Relaxed structures: amorphous Si62Y22B16 oxynitride with 25% N

A learned potential made each cell by melting and quenching, and DFT then relaxed it at 0 K.

A cell of the glass, with its volume free (B6N15O46Si23Y9), relaxed in r2SCAN+rVV10:
99
Lattice="10.799 0 0 0 10.799 0 0 0 10.799" pbc="T T T"
B 7.799 7.907 0.384
O 8.279 6.587 0.513
B 2.682 0.987 0.652
O 2.667 4.777 0.919
O 0.446 6.224 0.894
Si 0.324 10.282 0.956
Y 7.717 0.375 1.088
O 8.225 2.622 1.099
O 0.568 3.149 1.06
O 6.183 4.544 1.08
Si 9.623 5.822 1.059
O 1.522 0.516 1.212
O 3.059 2.231 1.169
O 0.952 8.798 1.212
O 7.276 8.715 1.364
Si 2.065 3.438 1.617
B 8.288 3.57 2.033
Si 0.55 7.474 1.989
N 9.815 10.589 1.952
O 9.165 4.672 2.148
N 5.513 0.241 2.529
O 9.793 7.11 2.45
Si 5.904 4.476 2.649
B 4.259 0.258 2.989
O 1.98 3.943 3.134
N 7.388 3.567 3.223
Y 6.039 8.863 3.15
N 5.925 6.114 3.414
O 1.309 7.417 3.443
Si 9.784 0.436 3.47
N 4.781 3.497 3.508
O 10.651 1.836 3.655
N 3.144 0.174 3.752
O 8.204 0.65 3.834
Si 3.273 3.884 4.177
O 4.144 7.978 4.159
Y 6.236 1.708 4.268
Y 10.478 6.153 4.365
O 7.654 8.055 4.391
O 9.903 3.873 4.503
Si 8.272 4.03 4.564
Si 4.627 6.463 4.568
B 10.396 2.59 4.748
O 3.355 5.478 4.701
Si 7.015 6.62 4.717
O 10.391 10.419 4.838
O 8.271 5.607 4.966
Y 2.334 8.997 4.994
Si 2.939 1.192 5.159
N 2.597 2.827 5.299
O 6.309 10.161 5.302
O 7.731 3.05 5.72
O 4.541 1.068 5.784
O 10.15 7.866 5.804
N 5.783 6.527 5.868
Y 8.456 9.618 5.979
N 1.841 0.314 6.13
N 10.275 2.087 6.108
Si 0.163 0.433 6.257
Si 5.159 10.419 6.388
N 0.303 5.465 6.507
O 3.897 9.462 6.604
B 1.573 5.934 6.802
Si 8.704 2.482 6.982
Si 10.665 7.086 7.129
N 1.682 7.414 7.188
O 7.767 1.145 7.271
Y 1.536 3.147 7.295
O 2.647 5.248 7.345
O 5.196 4.484 7.366
O 7.557 8.437 7.36
Si 5.732 6.034 7.515
N 10.135 10.625 7.577
O 5.565 0.057 7.933
O 3.531 2.378 7.959
O 8.816 3.534 8.128
O 4.495 7.025 8.089
Si 2.948 6.724 8.182
Y 3.174 0.26 8.407
O 9.669 7.156 8.378
Si 4.723 3.355 8.459
N 7.059 6.072 8.538
Si 6.721 1.086 8.613
O 1.286 1.286 8.625
Si 8.011 7.472 8.55
Si 10.641 0.609 9.009
N 6.076 2.568 9.033
O 1.266 4.016 9.534
O 3.979 4.304 9.578
O 2.453 6.447 9.689
O 7.479 0.403 9.833
O 10.098 2.02 9.795
Y 7.423 4.244 9.944
O 7.868 8.376 9.914
Si 2.597 4.886 10.139
O 10.684 10.297 10.189
Si 10.723 3.397 10.398
O 3.367 0.332 10.5
O 9.655 4.639 10.527

A cell of the glass, with its volume free (B6N16O47Si25Y8), relaxed in r2SCAN+rVV10:
102
Lattice="10.9958 0 0 0 10.9958 0 0 0 10.9958" pbc="T T T"
O 10.667 8.037 0.43
N 5.414 1.939 0.487
O 5.973 4.644 0.479
O 10.212 5.39 0.54
N 7.34 7.021 0.644
Y 7.53 3.02 0.751
Si 2.865 9.265 0.833
O 7.912 0.829 1.123
N 0.373 3.169 1.247
Si 10.614 6.76 1.323
Y 4.261 3.777 1.651
O 3.858 10.271 1.699
Y 5.661 0.469 2.011
O 8.094 4.821 2.14
N 2.522 8.165 2.081
O 0.912 6.297 2.207
Si 7.879 6.44 2.16
Si 1.254 2.242 2.39
Si 8.613 0.447 2.521
O 9.448 6.9 2.455
O 9.869 10.427 2.486
O 1.145 0.599 2.558
O 2.785 2.591 2.595
O 6.501 2.676 2.759
B 1.834 7.204 2.833
Y 10.235 4.486 3.048
O 4.182 5.489 2.993
N 9.002 2.035 3.289
O 7.013 7.051 3.378
O 7.39 10.76 3.387
Si 0.082 10.808 3.554
O 0.324 2.673 3.764
Y 3.231 9.639 3.758
Si 7.596 2.732 3.949
O 0.958 9.536 4.037
O 4.749 0.459 4.136
B 10.253 1.808 4.133
O 5.221 8.88 4.324
N 1.826 7.173 4.372
Si 4.397 5.222 4.539
O 5.158 3.778 4.711
Si 6.197 7.611 4.663
N 10.443 0.648 4.841
O 8.214 4.053 4.765
O 0.257 4.987 4.832
Si 0.791 8.333 5.142
B 3.989 0.918 5.225
O 6.928 1.908 5.241
O 10.24 7.964 5.198
O 5.318 6.386 5.269
Y 6.485 10.548 5.278
O 2.74 0.375 5.358
O 3.006 4.955 5.358
Si 1.564 5.706 5.353
O 7.211 8.432 5.682
Si 5.655 2.824 5.921
N 4.547 1.64 6.343
Si 8.053 4.459 6.367
O 8.388 5.972 6.617
N 1.53 8.659 6.638
Y 9.023 7.933 6.822
N 6.496 3.941 6.925
N 1.244 5.881 7.149
Y 2.423 1.346 7.33
O 8.967 3.551 7.359
O 10.491 9.957 7.422
O 0.348 3.018 7.818
Si 1.74 7.419 7.829
B 0.922 9.496 7.805
O 2.608 3.704 8.105
Si 1.165 4.47 8.122
O 8.018 9.908 8.208
O 5.535 8.946 8.263
O 9.405 1.201 8.428
Si 9.824 2.751 8.419
O 3.315 7.29 8.351
N 1.888 10.525 8.45
Si 9.531 10.606 8.546
Si 6.355 4.189 8.576
O 4.836 4.618 8.912
N 0.656 8.27 8.866
O 6.05 0.365 9.139
O 4.088 2.08 9.122
Si 6.591 9.874 9.086
Si 4.39 8.147 9.229
O 7.233 5.358 9.314
O 6.706 2.791 9.382
Si 3.621 3.665 9.39
O 0.776 4.783 9.66
B 2.366 10.032 9.729
Si 5.51 1.697 9.877
O 9.739 3.269 9.988
O 9.96 10.07 9.989
N 3.589 9.297 10.175
N 5.442 7.282 10.278
Si 0.231 9.073 10.337
O 6.853 9.315 10.605
Si 6.404 5.921 10.651
O 3.098 3.999 10.821
Si 10.949 4.051 10.903
B 6.541 8.009 10.937
N 1.52 9.971 10.96

A cell of the glass, with its volume free (B6N15O46Si23Y9), relaxed in r2SCAN+rVV10:
99
Lattice="10.6152 0 0 0 10.6152 0 0 0 10.6152" pbc="T T T"
O 4.508 0.571 0.019
O 6.179 9.144 0.013
Si 4.573 9.48 0.07
O 3.414 8.324 0.211
Y 7.155 1.003 0.393
O 0.169 6.591 0.429
Y 4.084 5.004 0.614
B 1.516 6.126 0.593
Y 10.286 8.909 0.558
Si 9.945 2.767 0.65
O 0.657 3.529 1.261
O 2.355 1.376 1.35
Y 8.819 5.822 1.392
O 5.478 3.685 1.646
N 8.804 2.089 1.7
O 5.135 6.804 1.753
O 1.39 9.493 1.827
N 2.03 5.82 1.936
O 4.687 9.556 1.875
O 9.073 10.102 2.324
O 9.435 7.631 2.353
Y 3.103 7.962 2.397
Si 1.767 0.35 2.468
O 5.792 1.244 2.453
Si 1.162 4.467 2.469
Si 9.387 1.027 2.872
Si 5.738 2.835 2.958
Si 6.084 7.256 2.987
Si 4.734 0.064 3.067
O 0.405 1.016 3.098
O 7.15 5.933 3.194
O 10.336 4.746 3.289
Si 8.716 8.755 3.257
O 2.038 3.504 3.426
N 7.046 8.595 3.378
N 3.083 0.092 3.498
O 6.915 3.469 3.873
O 4.474 2.696 4.004
O 3.867 5.306 3.981
O 8.51 1.154 4.226
Si 3.354 3.792 4.281
N 4.941 7.616 4.299
Si 7.15 4.943 4.542
O 5.462 10.322 4.464
O 9.558 8.938 4.606
Si 10.27 4.616 4.951
Si 6.019 8.842 5.029
Si 4.524 6.233 5.222
N 8.612 4.94 5.398
O 0.898 5.61 5.401
O 5.917 5.381 5.515
O 1.165 8.9 5.517
Y 2.682 10.376 5.639
B 10.445 8.772 5.663
Si 8.517 0.983 5.838
O 2.954 3.88 5.839
N 10.304 3.22 5.946
O 7.19 7.936 5.852
O 1.679 1.589 6.081
O 10.051 0.793 6.274
O 7.712 10.278 6.304
Si 2.194 5.295 6.369
B 0.341 1.899 6.488
N 3.414 6.447 6.471
O 5.118 9.178 6.517
N 7.717 2.307 6.627
Si 8.763 3.656 6.585
Si 8.11 8.784 6.882
N 9.794 8.542 6.953
O 3.91 0.729 7.2
Si 5.001 10.276 7.715
Y 2.847 2.592 7.766
N 5.298 3.276 7.827
O 1.708 4.662 7.765
O 0.44 2.044 8.029
Si 6.643 2.212 8
O 8.755 4.346 8.09
B 0.147 8.69 8.081
O 6.202 0.629 8.297
O 0.921 7.542 8.31
O 7.407 8.551 8.33
B 5.221 4.437 8.45
Y 3.145 7.326 8.695
O 4.39 9.341 8.918
Y 0.181 5.528 9.017
N 0.303 9.792 8.963
Si 0.581 0.811 9.115
O 4.994 5.503 9.129
B 8.456 3.644 9.339
O 2.238 0.957 9.387
N 7.51 2.6 9.421
Si 7.556 8.668 9.924
N 2.261 5.862 10.066
O 3.484 3.042 10.162
O 8.468 9.949 10.345
N 9.323 4.11 10.385
O 10.5 1.436 10.453
O 8.23 7.325 10.516
Si 3.172 1.539 10.605

A cell of the glass, with its volume free (B6N16O47Si25Y8), relaxed in r2SCAN+rVV10:
102
Lattice="10.8375 0 0 0 10.8375 0 0 0 10.8375" pbc="T T T"
Si 0.48 4.214 0.24
O 2.759 8.255 0.187
O 5.358 7.169 0.328
Y 3.688 5.997 0.59
O 8.102 6.065 0.817
Si 3.069 2.756 0.925
N 0.407 5.89 0.88
Y 3.395 10.435 0.89
O 6.499 3.598 0.957
Si 6.056 8.41 1.045
O 10.651 2.966 1.073
N 9.23 8.71 1.128
O 10.678 0.18 1.34
O 1.993 1.627 1.507
O 5.102 9.541 1.589
Si 0.405 1.633 1.791
Si 8.475 7.295 1.796
N 3.445 3.913 2.069
Si 10.263 9.629 2.129
Si 0.309 6.832 2.369
N 6.976 7.787 2.449
N 0.756 8.567 2.484
O 4.928 5.838 2.739
O 9.58 6.786 2.834
O 4.897 1.361 2.905
Y 6.611 2.769 2.905
O 8.252 1.486 3.222
N 2.663 10.668 3.33
O 0.094 1.71 3.394
Si 4.023 4.599 3.444
Si 6.242 6.561 3.418
O 1.083 6.07 3.534
O 9.581 10.194 3.575
O 3.187 8.104 3.668
Si 1.915 9.193 3.651
O 7.337 5.461 3.805
Si 4.144 0.39 3.911
Si 9.519 1.021 4.04
O 5.153 9.957 4.284
O 4.953 3.631 4.391
O 3.206 5.358 4.609
Si 4.416 8.552 4.664
N 5.707 7.436 4.802
O 7.272 3.424 5.029
Si 1.657 5.64 4.991
Y 7.737 8.914 5.077
O 1.086 9.368 5.069
B 7.69 4.823 5.196
Y 1.356 1.952 5.443
O 1.032 4.208 5.42
N 9.73 7.712 5.442
O 3.891 1.131 5.484
B 9.436 6.408 5.49
N 9.101 5.153 5.595
N 9.868 1.398 5.655
Si 5.759 3.805 5.874
Si 0.372 8.256 6.058
O 3.681 8.779 6.083
N 6.581 5.24 6.211
N 1.579 6.963 6.158
Si 5.911 6.748 6.445
O 8.556 10.041 6.581
Si 4.9 0.97 6.796
O 6.025 2.288 6.753
O 5.779 10.522 6.846
O 4.346 3.997 6.921
Si 9.229 0.61 7.002
Si 3.037 7.569 6.986
N 4.362 6.502 7.099
O 6.858 7.92 7.056
Y 10.421 4.061 7.3
O 1.287 2.537 7.422
B 3.81 5.214 7.373
O 0.176 8.956 7.495
O 8.456 3.45 7.708
O 7.908 1.008 8.007
Si 7.27 2.491 8
O 10.433 0.524 8.096
O 2.655 5.18 8.078
O 4.074 1.309 8.176
O 2.809 8.322 8.386
Y 6.941 9.671 8.489
Y 2.867 3.161 8.732
Si 10.576 9.89 8.78
O 6.346 2.754 9.279
N 10.761 4.6 9.546
O 0.729 7.32 9.471
N 9.106 9.566 9.507
B 4.425 0.95 9.58
O 9.062 6.627 9.629
O 7.127 5.185 9.686
Si 1.885 8.417 9.692
O 1.112 9.869 9.734
O 5.07 10.634 9.769
Si 10.594 6.205 10.048
O 4.58 4.509 10.117
Si 6.125 4.03 10.314
B 8.054 5.94 10.291
N 3.77 1.737 10.59
O 7.168 8.938 10.745
B 8.598 9.132 10.711
O 2.054 3.746 10.822

A cell of the glass, with its volume free (B7N15O46Si23Y8), relaxed in r2SCAN+rVV10:
99
Lattice="10.9575 0 0 0 10.9575 0 0 0 10.9575" pbc="T T T"
O 1.816 10.816 0.068
N 5.847 5.49 0.349
O 0.738 5.83 0.329
Si 9.97 6.176 0.346
O 2.059 8.169 0.41
N 1.392 2.644 0.893
O 5.215 8.897 0.885
O 7.927 2.344 1.143
Si 1.798 9.589 1.091
O 9.723 0.239 1.33
Y 3.242 1.223 1.314
O 5.603 0.985 1.443
Y 2.497 4.504 1.575
Y 7.724 4.603 1.673
B 10.067 9.905 1.832
O 0.409 9.509 1.889
N 9.405 6.196 1.968
O 3.128 9.91 2.037
Si 8.852 1.433 2.153
O 9.09 9.057 2.196
Si 4.596 9.18 2.322
Si 0.691 2.498 2.475
O 9.991 2.455 2.648
O 3.805 2.967 2.637
Si 6.157 0.651 2.914
O 0.942 4.032 3.006
Si 9.213 7.572 2.964
N 1.482 1.14 3.054
O 4.335 7.814 3.075
O 5.481 10.154 3.253
N 7.855 0.792 3.359
O 2.717 5.823 3.388
N 6.784 5.127 3.81
N 7.869 7.49 3.989
N 5.763 1.821 4.114
O 10.47 7.659 4.06
Si 4.264 2.614 4.176
Si 3.648 6.875 4.17
Y 0.566 5.725 4.285
B 7.734 6.121 4.298
Si 1.904 0.82 4.622
Si 7.301 1.58 4.843
O 2.361 10.212 4.877
O 3.217 1.71 5.005
O 4.436 3.972 5.007
Si 5.656 5.03 5.065
O 2.524 7.631 5.085
O 4.787 6.412 5.219
O 8.702 5.562 5.256
O 8.145 2.837 5.423
O 9.987 10.497 5.436
O 0.111 4.047 5.6
Y 9.015 8.647 5.678
O 0.82 1.119 5.788
O 7.099 0.396 5.942
Si 2.458 9.02 5.906
B 10.538 0.602 6.04
Si 8.166 4.302 6.189
N 6.511 4.64 6.559
O 0.435 6.226 6.737
O 3.827 9.2 6.805
O 1.242 8.808 6.941
O 9.87 1.315 7.031
Si 10.771 4.69 6.999
B 7.413 10.842 7.16
O 7.709 9.548 7.361
N 9.185 4.453 7.596
Si 0.479 7.579 7.671
O 9.896 8.007 7.725
Si 5.863 4.169 8.037
B 4.318 9.169 8.009
O 4.8 2.912 8.064
O 7.57 0.828 8.223
O 0.827 4.209 8.239
B 1.536 3.172 8.447
Si 9.205 1.116 8.468
O 4.976 5.384 8.71
N 2.214 2.155 8.884
O 1.352 7.178 8.977
O 7.063 3.688 9.08
N 4.784 9.174 9.191
O 9.899 10.81 9.243
Si 3.836 2.433 9.298
Si 8.763 3.96 9.261
Y 8.777 8.893 9.427
N 9.366 2.391 9.533
O 4.488 1.243 10.122
N 6.92 7.635 10.164
Si 4.534 5.217 10.26
Y 6.699 1.367 10.448
Si 5.924 9.02 10.396
O 7.05 10.206 10.413
Y 0.302 1.336 10.484
O 3.929 3.689 10.455
Si 1.735 6.872 10.504
N 9.009 4.986 10.57
O 3.177 6.057 10.63
O 10.031 7.639 10.614
B 6.488 6.546 10.748

A cell of the glass, with its volume free (B6N15O46Si23Y9), relaxed in r2SCAN+rVV10:
99
Lattice="10.7929 0 0 0 10.7929 0 0 0 10.7929" pbc="T T T"
Si 5.546 1.156 0.077
Si 8.518 1.184 0.177
O 1.285 2.906 0.349
O 5.554 6.803 0.295
O 10.205 4.97 0.385
N 2.546 7.408 0.419
Si 1.866 4.388 0.574
O 5.202 2.623 0.728
Si 2.502 8.985 1.01
O 3.441 4.311 1.062
O 5.327 0.051 1.189
O 7.882 3.776 1.178
Si 6.656 7.209 1.426
O 7.845 6.155 1.643
N 7.57 8.673 1.577
O 1.071 9.42 1.729
O 8.362 1.192 1.794
Si 10.583 5.64 1.827
Si 4.19 3.114 1.864
O 1.382 5.232 1.887
O 10.435 7.237 1.912
Y 3.6 6.539 2.256
O 3.554 8.915 2.313
Si 8.182 4.79 2.447
O 3.273 1.948 2.543
Si 0.177 8.512 2.723
O 5.737 6.936 2.817
O 4.897 3.957 3.022
N 9.753 4.798 2.985
Si 8.067 8.985 3.221
Si 7.868 1.193 3.322
O 9.702 9.401 3.298
Y 4.704 10.523 3.327
O 6.472 2.057 3.581
O 7.323 10.447 3.616
O 0.796 1.612 3.783
N 7.195 4.831 3.827
Si 2.31 2.112 3.947
O 1.055 7.949 3.965
Si 6.089 3.578 4.077
O 3.138 5.774 4.109
Si 6.677 6.491 4.15
O 8.966 1.748 4.328
N 7.642 7.832 4.37
N 2.196 3.592 4.673
Y 10.702 3.739 4.666
O 3.225 1.03 4.844
B 2.919 4.784 4.967
Y 10.388 0.431 5.351
O 5.688 6.321 5.42
O 5.062 9.929 5.395
Si 1.122 7.367 5.5
O 5.564 3.658 5.582
O 0.675 5.814 5.711
O 2.652 7.598 5.992
B 2.893 1.227 6.245
O 3.486 4.945 6.318
Si 5.138 5.056 6.365
O 0.23 8.427 6.369
O 10.44 2.514 6.493
O 8.974 9.943 6.505
N 1.532 1.073 6.635
Y 6.875 8.431 6.648
Si 4.683 10.416 6.91
N 4.042 1.284 7.16
B 0.75 2.155 7.241
Si 3.34 7.915 7.432
Si 9.755 8.79 7.363
O 4.954 7.651 7.646
O 5.908 5.253 7.713
N 8.65 7.585 7.737
N 3.371 9.596 7.665
Y 1.435 5.131 7.838
O 5.999 10.143 7.787
B 4.502 1.941 8.406
N 1.095 2.745 8.513
O 10.484 5.872 8.618
N 2.566 7.034 8.623
O 10.589 9.612 8.625
O 4.661 3.194 8.737
Y 2.325 0.305 8.815
Si 9.057 6.513 9.021
O 4.59 0.951 9.516
N 8.069 5.158 9.576
Y 4.88 8.93 9.591
Y 5.854 4.832 9.697
B 10.261 10.409 9.691
Si 0.304 2.319 9.931
O 6.905 8.898 9.87
O 0.415 0.64 9.96
B 2.376 6.743 9.974
O 2.01 5.291 10.057
O 7.043 1.36 10.305
N 9.449 2.516 10.326
O 9.15 7.621 10.308
N 9.118 10.397 10.533
Si 8.869 4.145 10.643
O 2.939 9.988 10.628
Si 8.233 8.899 10.736
